Relaxed structures: F-43m BP(110) on P-4m2 AlGaAs2(112) [zincblende (110)]

3 cells of BP(110) on 1 of AlGaAs2(112), with [1-1-2] along [1-10]; the film is strained by +2.1% and +1.9% in the plane and −0.5% along its normal. The learned potential PET-MAD placed the film on the substrate, for up to three pairs of terminations. DFT then relaxed up to 6 Å on each side of the interface, with the rest of the substrate held and the rest of the film rigid, and the same atoms of each slab alone.

The strained slab of F-43m BP(110) alone (42 B and 42 P atoms), relaxed in r2SCAN+rVV10:
84
Lattice="5.6511 0 0 0 8.0066 0 0 0 34.56" pbc="T T F"
P 4.041 0.541 6.831
P 0.274 3.211 6.831
P 2.158 5.879 6.831
B 0.095 1.337 7.284
B 1.979 4.005 7.284
B 3.863 6.674 7.284
P 1.27 0.504 8.509
B 3.113 1.201 8.508
P 3.155 3.173 8.509
B 4.997 3.869 8.509
P 5.038 5.841 8.508
B 1.23 6.539 8.508
P 4.061 0.529 10.103
B 0.282 1.204 10.114
P 0.293 3.198 10.104
B 2.166 3.874 10.114
P 2.176 5.867 10.103
B 4.049 6.542 10.113
P 1.238 0.527 11.702
B 3.115 1.199 11.702
P 3.121 3.196 11.702
B 4.998 3.869 11.703
P 5.004 5.865 11.702
B 1.23 6.537 11.702
P 4.06 0.528 13.297
B 0.285 1.201 13.297
P 0.293 3.197 13.297
B 2.169 3.87 13.297
P 2.176 5.866 13.297
B 4.053 6.539 13.297
P 1.235 0.528 14.89
B 3.111 1.201 14.89
P 3.118 3.197 14.89
B 4.994 3.87 14.89
P 5.002 5.866 14.89
B 1.227 6.539 14.89
P 4.06 0.528 16.483
B 0.285 1.201 16.483
P 0.293 3.197 16.483
B 2.169 3.87 16.483
P 2.176 5.866 16.483
B 4.053 6.539 16.483
P 1.235 0.528 18.075
B 3.111 1.201 18.076
P 3.118 3.197 18.075
B 4.994 3.87 18.076
P 5.002 5.866 18.075
B 1.227 6.539 18.076
P 4.06 0.528 19.668
B 0.285 1.201 19.669
P 0.293 3.197 19.668
B 2.169 3.87 19.669
P 2.176 5.866 19.668
B 4.053 6.539 19.669
P 1.235 0.528 21.261
B 3.111 1.201 21.262
P 3.118 3.197 21.261
B 4.994 3.87 21.262
P 5.002 5.866 21.261
B 1.227 6.539 21.262
P 4.06 0.528 22.854
B 0.285 1.201 22.854
P 0.293 3.197 22.854
B 2.169 3.87 22.854
P 2.176 5.866 22.854
B 4.053 6.539 22.854
P 1.234 0.531 24.446
B 3.109 1.205 24.441
P 3.118 3.2 24.446
B 4.993 3.874 24.441
P 5.001 5.869 24.446
B 1.225 6.543 24.441
P 4.098 0.504 26.043
P 0.331 3.173 26.043
P 2.215 5.842 26.043
B 0.293 1.199 26.053
B 2.176 3.868 26.053
B 4.06 6.537 26.053
B 2.932 1.332 27.28
B 4.815 4.001 27.28
B 1.048 6.67 27.28
P 1.225 0.54 27.731
P 3.109 3.209 27.731
P 4.992 5.878 27.731
